Tetragonal BeHgPbSe4 from first principles

BeHgPbSe4 was built from BeHgGeSe4 (I-4; itself a constructed crystal) by replacing Ge by Pb.

How was it computed?
We optimised the atoms and lattice with plane-wave r2SCAN in VASP, keeping the symmetry. For comparison we relaxed it with the hybrid HSE06 (VASP) and PBEsol (VASP).

Computing times, on virtual CPUs of a shared Intel Xeon server
Method | k-points | One run
r2SCAN (VASP) | 6×6×6 | not given
r2SCAN (GPAW) | 6×6×6 | 4.1 min on 4 CPUs
PBEsol (VASP) | 6×6×6 | not given
r2SCAN+D3(BJ) (GPAW) | 6×6×6 | 10 min on 2 CPUs
MN15-L (VASP) | 6×6×6 | not given
revM11 (VASP) | 3×3×3 | not given
HSE06 (VASP) | 3×3×3 | not given
One run is the wall time to compute the 7-atom cell from scratch, at fixed geometry with those k-points, plus any analysis of its bands, orbitals and charges, which differs between methods. Semilocal runs correct the energies, forces and stresses of HSE06 (VASP) for a coarse k-mesh, and a single run's time leaves them out.

Spin-orbit coupling is left out of the properties listed below, though the crystal holds Hg and Pb. The HSE06 k-mesh is coarse, which can put its gap about 0.05 eV off.

Where are the atoms?
The crystal is tetragonal (I-4). Its primitive cell in POSCAR format:
BeHgPbSe4
1.0
-2.9727 2.9727 5.3673
2.9727 -2.9727 5.3673
2.9727 2.9727 -5.3673
Be Pb Se Hg
1 1 4 1
Direct
0.25 0.75 0.5
0.5 0.5 0
0.1106 0.6083 0.0257
0.3917 0.4175 0.5023
0.5825 0.0848 0.9743
0.9152 0.8894 0.4977
0 0 0

Be has 4 Se at 2.25 Å; Hg has 4 Se at 2.68 Å; Pb has 4 Se at 2.67 Å.

What does the calculation predict?
Property | r2SCAN | HSE06 | PBEsol
Band gap (eV) | 0.36 | 0.86 | 0.02
Formation energy (eV/atom) | −0.386 | −0.382 | −0.281
Volume per atom (Å³) | 27.10 | 27.00 | 26.15
Bulk modulus (GPa) | 36 | n/a | 35
Harmonic-mean electron mass (m_e) | 0.070 | 0.111 | n/a
Harmonic-mean hole mass (m_e) | 0.14 | 0.22 | n/a

In r2SCAN the gap is direct; the valence edge is mainly Se p. revM11 typically makes a semiconductor's gap 4.3 eV too wide. The hybrid revM11 in the program VASP disagrees on the band gap, giving 4.81 eV.

What is known of its stability?
At 0 K, PBEsol finds no imaginary vibration at the zone centre.